Relaxed structures from a DFT study of an O vacancy near the interface of amorphous HfO2 on amorphous In3GaZn2O8

They can include metastable forms and reference structures, such as a clean host or a free molecule. Learned potentials proposed many of the starting structures, and made any amorphous part.

A periodic cell (Ga20Hf80In60O319Zn40), relaxed in HSE06:
519
Lattice="11 11 0 -11 11 0 0 0 26.6804" pbc="T T T"
O 4.366 5.77 0.336
In 1.726 9.239 0.273
O 4.332 16.776 0.325
In 1.71 20.245 0.269
O -5.949 11.02 0.528
O 5.041 11.018 0.531
O -7.528 8.285 0.712
O 3.487 8.284 0.724
Ga 0.84 15.076 0.745
Ga 0.833 4.071 0.76
O -0.494 5.389 0.916
In -1.359 12.833 0.946
O -0.485 16.393 0.913
In -1.363 1.816 0.963
O 0.405 7.784 1.117
Zn -5.941 12.882 1.107
Zn 5.071 12.874 1.113
O 0.406 18.786 1.117
O -3.973 5.311 1.43
Zn -4.098 7.402 1.429
Zn 6.906 7.39 1.422
O -3.961 16.308 1.427
O -3.565 9.663 1.468
O 7.422 9.672 1.473
O -2.143 7.354 1.571
O -2.139 18.357 1.564
In -1.38 9.398 1.787
In -1.389 20.396 1.795
O 0.605 2.591 1.923
O 0.709 10.21 1.901
O 0.609 13.59 1.904
O 0.7 21.211 1.908
O 1.943 5.068 1.964
In -6.163 9.522 1.961
In 4.857 9.523 1.973
In -9.104 11.943 1.96
In 1.903 11.941 1.957
O 1.943 16.063 1.963
In 3.664 6.525 2.105
In 3.658 17.525 2.104
In -2.104 5.271 2.349
Zn -3.783 11.417 2.274
Zn 7.224 11.401 2.341
In -2.096 16.275 2.349
Ga 0.735 6.462 2.401
O -7.44 13.156 2.438
Zn -5.061 15.138 2.441
Zn 5.94 15.129 2.448
Ga 0.734 17.459 2.398
O -1.758 11.413 2.464
O 9.242 11.407 2.483
O 3.57 13.143 2.452
O -4.548 13.292 2.491
O 6.456 13.284 2.502
O -1.821 3.214 2.765
O -5.631 7.633 2.754
O 5.383 7.628 2.757
O -1.816 14.211 2.757
O -7.893 10.409 2.934
O 3.116 10.406 2.94
Zn 3.026 3.822 3.283
O 2.119 7.36 3.265
Zn 3.03 14.818 3.268
O 2.118 18.36 3.26
O 4.606 5.042 3.442
O 4.605 16.041 3.44
O -5.238 10.72 3.53
O 5.768 10.702 3.571
O -0.508 5.979 3.651
In 1.532 9.249 3.707
O -0.504 16.98 3.654
In 1.522 20.247 3.703
O -0.744 9.104 3.879
Zn -6.796 11.85 3.854
Zn 4.207 11.838 3.88
Zn -3.227 13.437 3.947
O -0.755 20.107 3.887
In 0.002 3.366 4.007
Zn 7.773 13.461 3.962
In 0.014 14.346 3.992
O -3.11 5.639 4.232
O -3.101 16.642 4.228
O 0.661 1.296 4.315
O 0.685 12.273 4.288
In -1.061 11.133 4.499
In 9.945 11.127 4.535
In -1.79 7.398 4.646
In -5.255 6.59 4.66
In 5.755 6.595 4.662
In -1.774 18.396 4.671
O 1.847 4.009 4.764
O -3.747 8.109 4.845
O 1.855 14.985 4.755
O 7.268 8.106 4.881
O -2.995 11.685 4.92
O 8.009 11.7 4.917
In -4.396 9.947 5.298
In 6.635 9.949 5.348
O -7.539 12.332 5.508
O -1.196 3.704 5.64
O 3.488 12.286 5.555
O -3.949 14.099 5.648
O -1.204 14.664 5.619
O 3.82 6.919 5.677
O -9.179 9.285 5.745
O 7.067 14.117 5.666
O 3.811 17.911 5.68
Ga -2.913 4.673 5.85
O 1.843 9.291 5.76
Ga -2.913 15.651 5.825
In 2.577 5.288 6.225
In 2.595 16.255 6.218
O -4.696 5.524 6.34
O -6.288 9.713 6.314
In 1.54 12.089 6.251
In -9.482 12.157 6.271
O -4.688 16.502 6.327
O 4.753 9.703 6.367
O -1.145 7.912 6.532
Ga -7.674 8.472 6.524
Ga 3.352 8.471 6.547
O -0.355 11.021 6.492
O 10.644 11.055 6.546
O -1.088 18.923 6.543
Zn -5.512 14.601 6.844
Zn 0.271 9.149 6.936
Ga -6.762 11.409 6.918
In -3.412 12.44 6.925
In 7.656 12.46 6.926
Zn 5.508 14.604 6.886
Ga 4.286 11.395 6.988
Zn 0.302 20.194 6.988
O -3.616 10.384 7.17
O 7.517 10.392 7.184
O -5.462 12.591 7.404
O 5.599 12.594 7.391
O -2.19 16.307 7.421
O 3.813 4.258 7.473
O -2.208 5.312 7.455
O 1.004 5.531 7.498
O 3.828 15.268 7.501
O 1.002 16.494 7.466
In -0.437 14.951 7.642
In -0.442 3.988 7.68
O 0.853 2.283 7.933
Ga -1.911 7.054 7.926
O -8.291 11.289 7.899
O 2.735 11.267 7.943
O 0.844 13.232 7.897
Ga -1.814 18.026 7.928
O -1.95 13.307 8.043
O -1.909 2.337 8.06
Zn -4.554 17.021 8.142
Zn -4.685 6.06 8.16
O 2.826 8.079 8.276
O 2.799 19.119 8.261
In -0.738 11.571 8.517
In 10.296 11.608 8.599
O -3.526 7.572 8.702
O -3.421 18.547 8.726
O 0.417 9.751 8.817
O -4.664 15.056 8.78
O 6.319 15.101 8.816
O 0.467 20.772 8.877
Zn 1.398 6.733 9.006
In -4.037 9.677 9.05
Zn 1.463 17.713 8.958
In 7.131 9.649 9.066
O -0.66 7.043 9.28
O -0.567 18.01 9.282
Zn -5.604 12.362 9.428
Zn 5.518 12.42 9.42
Zn 2.127 12.932 9.354
Zn -8.918 12.989 9.413
In 4.299 4.463 9.5
In -8.4 9.826 9.521
In 2.472 9.786 9.512
O 5.247 10.488 9.497
O -2.029 10.05 9.614
O -6.027 10.426 9.552
In 4.289 15.472 9.556
O -3.737 12.259 9.746
In -2.995 14.329 9.749
In -2.966 3.418 9.782
O -0.961 4.265 9.809
O -5.777 6.443 9.814
O 5.314 6.378 9.75
O 9.061 10.089 9.783
O 7.366 12.377 9.802
O -0.99 15.238 9.763
O -7.039 13.489 9.928
O 3.994 13.452 9.883
Ga -0.595 8.804 10.224
O 2.633 16.657 10.243
O 2.653 5.649 10.271
Ga -0.492 19.802 10.27
O -0.559 1.253 10.54
O -0.577 12.203 10.46
O 1.265 8.054 10.7
O -8.719 11.483 10.742
O 1.316 19.029 10.742
Ga -1.233 5.924 10.792
O 2.293 11.467 10.759
Ga -1.209 16.896 10.771
In 3.784 7.245 10.859
In 6.983 7.036 10.996
In -4.044 7.069 10.956
O -3.036 5.273 11.146
O -4.39 9.104 11.137
In 3.716 18.218 11.096
O 1.634 3.025 11.228
O 6.727 9.054 11.183
O 3.696 9.18 11.181
In -2.448 11.528 11.21
O 1.658 13.989 11.168
O -3.012 16.26 11.158
O -1.938 7.644 11.322
In 8.556 11.656 11.328
O -1.828 18.646 11.299
Ga 5.245 10.156 11.427
O -7.454 9.18 11.519
Ga -5.871 10.161 11.522
In -0.385 14.024 11.511
In -0.381 3.074 11.657
O -2.452 2.771 11.838
Zn 0.717 11.301 11.822
O -2.47 13.691 11.768
O -0.489 9.77 11.906
Zn -10.261 11.385 11.879
In 3.554 12.927 11.915
In -7.507 12.953 11.973
O 4.04 15.084 12.099
In 2.022 15.797 12.112
O -0.236 20.685 12.093
O 3.956 4.069 12.228
In 2.006 4.859 12.182
O -0.133 5.316 12.181
O -5.652 11.904 12.238
O 5.439 11.897 12.217
O -0.141 16.216 12.165
O -5.644 6.788 12.52
O 5.223 6.75 12.475
In 1.316 8.538 12.803
In 1.261 19.318 12.811
Zn -2.896 4.297 12.936
Zn -2.991 15.191 12.888
O -3.008 10.767 13.015
In -1.954 19.792 13.04
In -1.958 8.816 13.068
O 8.081 10.759 13.122
O -0.132 12.539 13.098
O -0.279 1.46 13.177
O 2.555 17.601 13.191
Ga 4.921 5.129 13.322
Ga 4.96 16.132 13.251
O 5.062 9.804 13.507
O 2.177 6.571 13.562
O -8.506 11.981 13.56
O -5.848 9.869 13.672
O 2.741 12.119 13.678
Zn 2.992 10.14 13.815
O -4.641 15.124 13.81
O 6.418 15.194 13.785
Zn 5.76 8.045 13.903
O -0.37 18.487 13.867
O 1.097 3.891 13.98
O -0.353 7.689 13.953
O 7.634 7.701 13.994
Zn -5.183 8.062 13.969
O 1.254 14.962 13.975
O -3.326 7.822 14.16
Hf -4.677 11.418 14.192
Hf 6.169 11.358 14.204
Zn -7.682 10.378 14.316
O -1.748 4.748 14.424
Hf 0.101 5.757 14.395
O -1.867 15.675 14.398
Hf -0.061 16.585 14.37
Zn -1.312 11.892 14.57
Hf 1.171 13.052 14.638
Hf 1.047 1.999 14.703
Zn 9.58 11.645 14.691
O 2.187 19.765 14.67
O 4.322 16.324 15
O 4.318 5.318 15.077
O -5.817 12.931 15.1
O 5.284 13.007 15.091
O 0.403 11.089 15.306
Hf 3.101 17.995 15.348
O -10.632 10.904 15.413
O -2.934 11.458 15.381
Zn -2.629 6.751 15.539
O 7.814 11.318 15.525
Zn -2.761 17.742 15.504
Hf 3.091 7.027 15.574
O 2.292 8.997 15.607
O -0.612 13.547 15.594
O -0.734 2.346 15.671
O 4.94 7.903 15.669
O -6.14 7.984 15.682
Hf 5.898 14.972 15.735
Hf -5.225 14.897 15.778
O 1.458 16.905 15.835
O 1.511 5.802 15.971
O 5.256 10.691 16.023
O -5.141 10.759 16.179
O -8.615 13.299 16.224
O -0.926 6.003 16.284
O -7.906 10.696 16.284
O 2.419 13.12 16.307
O -1.02 16.974 16.264
Hf -1.691 3.951 16.398
O -3.987 5.501 16.375
O -3.545 13.793 16.412
O 7.537 13.868 16.391
Hf -1.818 14.934 16.416
O -3.984 16.4 16.378
Hf -9.669 9.745 16.67
Hf 0.825 9.798 16.694
Hf -6.678 12.184 16.84
Hf 4.359 12.388 16.811
O 7.633 7.961 17.018
O -3.344 7.938 17.097
Hf -5.177 8.92 17.172
Hf 5.766 8.963 17.165
Hf -3.207 11.914 17.299
O -6.413 14.375 17.336
O 4.674 14.406 17.261
O 2.466 18.809 17.275
Hf 7.835 12.034 17.385
O -0.223 19.299 17.386
O -0.22 8.201 17.471
O 0.135 4.076 17.606
O 2.675 7.35 17.601
O -1.331 10.595 17.573
O 0.092 15.081 17.594
Hf 0.629 17.432 17.65
O 9.467 10.716 17.704
Hf 0.695 6.319 17.762
Hf 2.025 3.253 17.918
Hf 1.944 14.286 17.914
O -2.339 4.667 18.215
O 5.937 12.312 18.232
O -2.381 15.623 18.248
O -1.729 2.087 18.339
Hf -3.875 6.026 18.347
O -5.052 12.274 18.312
O -1.771 12.983 18.297
Hf -3.924 17.046 18.325
Hf -1.985 19.832 18.309
O -5.67 7.399 18.429
O 5.384 7.443 18.447
Hf -1.988 8.797 18.403
O 7.163 10.075 18.428
O 1.353 10.712 18.395
O -6.463 9.888 18.513
O 4.407 9.882 18.51
O -3.696 10.082 18.51
O -9.72 10.672 18.488
O -7.635 12.832 18.678
O 3.384 12.959 18.708
O 2.168 16.133 18.707
O 2.141 5.021 18.881
O 0.888 13.119 19.137
O 0.908 2.126 19.183
Hf -0.511 0.551 19.278
Hf -0.509 11.543 19.266
O -5.04 15.81 19.265
O 5.962 15.815 19.262
Hf -7.364 8.139 19.383
Hf 3.582 8.068 19.357
Hf -5.764 13.997 19.439
Hf 5.244 14.015 19.448
Hf -0.97 14.656 19.441
Hf -0.937 3.671 19.473
O -2.628 7.186 19.538
O -0.314 16.86 19.503
O -2.641 18.196 19.469
O -0.321 5.822 19.581
O 1.51 18.7 19.741
O 1.451 7.676 19.831
O -0.98 9.526 20.021
Hf 5.887 10.643 20.025
Hf -5.099 10.711 20.02
O -0.986 20.471 19.993
Hf 2.545 11.64 20.064
Hf -8.504 11.664 20.11
O -4.174 13.456 20.504
O 6.824 13.453 20.494
Hf 1.534 16.768 20.627
O 3.637 17.548 20.644
O -2.314 4.491 20.73
Hf 1.521 5.734 20.724
O 3.625 6.539 20.684
O -8.276 9.695 20.729
O 2.731 9.671 20.734
O -6.476 12.026 20.732
O 4.542 12.004 20.708
O -1.148 12.918 20.733
O -1.166 1.923 20.756
O -2.273 15.492 20.752
O -5.921 9.035 20.898
O 5.123 9.037 20.947
O -10.353 11.16 21.034
O 0.692 11.167 20.98
O 0.497 14.978 21.022
O 0.44 3.98 21.135
Hf -1.698 17.346 21.125
Hf -1.693 6.311 21.195
Hf 0.721 9.053 21.233
O -6.677 14.681 21.165
O 4.326 14.683 21.156
Hf 0.708 20.054 21.183
O 7.378 10.636 21.307
O -3.674 10.624 21.374
O -8.693 12.919 21.732
O 2.336 12.906 21.686
O 0.109 17.971 21.873
O 0.096 6.958 21.959
Hf -3.524 14.488 22.007
Hf 7.487 14.476 22.009
Hf 0.321 2.125 22.116
O -2.947 7.603 22.121
Hf 0.364 13.142 22.07
O -2.952 18.612 22.085
Hf 4.394 16.49 22.235
Hf 4.403 5.485 22.254
O -4.588 5.201 22.39
O -4.58 16.218 22.385
O 2.26 16.628 22.527
O 2.275 5.625 22.599
Hf -7.089 9.134 22.59
Hf 3.917 9.131 22.594
Hf 8.22 9.529 22.639
Hf -2.791 9.524 22.674
Hf -6.844 13.141 22.664
Hf 4.167 13.135 22.656
O 1.97 8.558 22.843
O -0.775 9.403 22.806
O 1.972 19.55 22.813
O -0.772 20.389 22.797
O -2.156 5.339 23.096
O -6.79 11.027 23.121
O 4.215 11.028 23.119
O -2.135 16.372 23.081
O -2.103 2.612 23.294
O -6.189 7.368 23.263
O 4.795 7.366 23.286
O 6.199 13.342 23.256
O -4.806 13.354 23.263
O -2.122 13.624 23.29
O 4.041 15.037 23.633
O 0.614 0.66 23.743
O 0.614 11.671 23.717
O -6.951 15.036 23.654
Hf -3.744 6.585 23.812
O 0.429 14.239 23.805
Hf -3.722 17.596 23.8
Hf 1.353 17.86 23.818
O 0.43 3.228 23.853
Hf 1.353 6.872 23.864
O 7.291 8.654 24.247
O 8.622 10.915 24.23
O -3.726 8.649 24.268
O -2.38 10.915 24.251
Hf -1.28 15.21 24.543
Hf -1.273 4.196 24.566
O -7.787 12.812 24.569
O 3.215 12.818 24.554
Hf -0.483 10.252 24.693
Hf -3.464 12.706 24.684
Hf 7.544 12.694 24.685
Hf -0.489 21.24 24.69
O -7.249 9.196 24.842
O -0.07 5.904 24.923
O 3.757 9.2 24.852
O -4.861 11.193 24.943
O 6.141 11.191 24.945
O -0.058 16.905 24.906
O -5.25 5.794 25.004
O 5.77 5.804 24.997
O 2.819 17.304 25.03
O 2.814 6.307 25.086
O 0.595 8.51 25.249
O 0.593 19.501 25.238
Hf 1.179 1.884 25.286
Hf -6.868 11.11 25.268
Hf 4.132 11.113 25.27
Hf 1.178 12.899 25.26
O -2.959 3.504 25.496
O -2.593 6.262 25.489
O -2.951 14.509 25.498
O -2.577 17.258 25.481
Hf 3.852 4.338 25.619
Hf -6.51 7.395 25.597
Hf 4.505 7.393 25.595
Hf 3.861 15.337 25.601
Hf -3.701 9.893 26.077
Hf 7.304 9.893 26.077
O -0.149 0.555 26.204
O -0.405 3.111 26.226
O -1.696 9.153 26.214
O -0.15 11.578 26.188
O -0.395 14.126 26.2
O -1.698 20.15 26.215
O 2.168 3.504 26.291
Zn -4.237 4.685 26.312
O 2.17 14.514 26.27
Zn -4.237 15.69 26.306
Hf -0.978 7.109 26.37
O -5.726 14.184 26.401
O 5.269 14.183 26.407
Hf -0.964 18.11 26.359
O 6.063 8.298 26.549
O -8.614 11.291 26.519
O 2.381 11.297 26.507
O -4.953 8.302 26.554
O -3.045 11.962 26.633
O 7.967 11.954 26.62
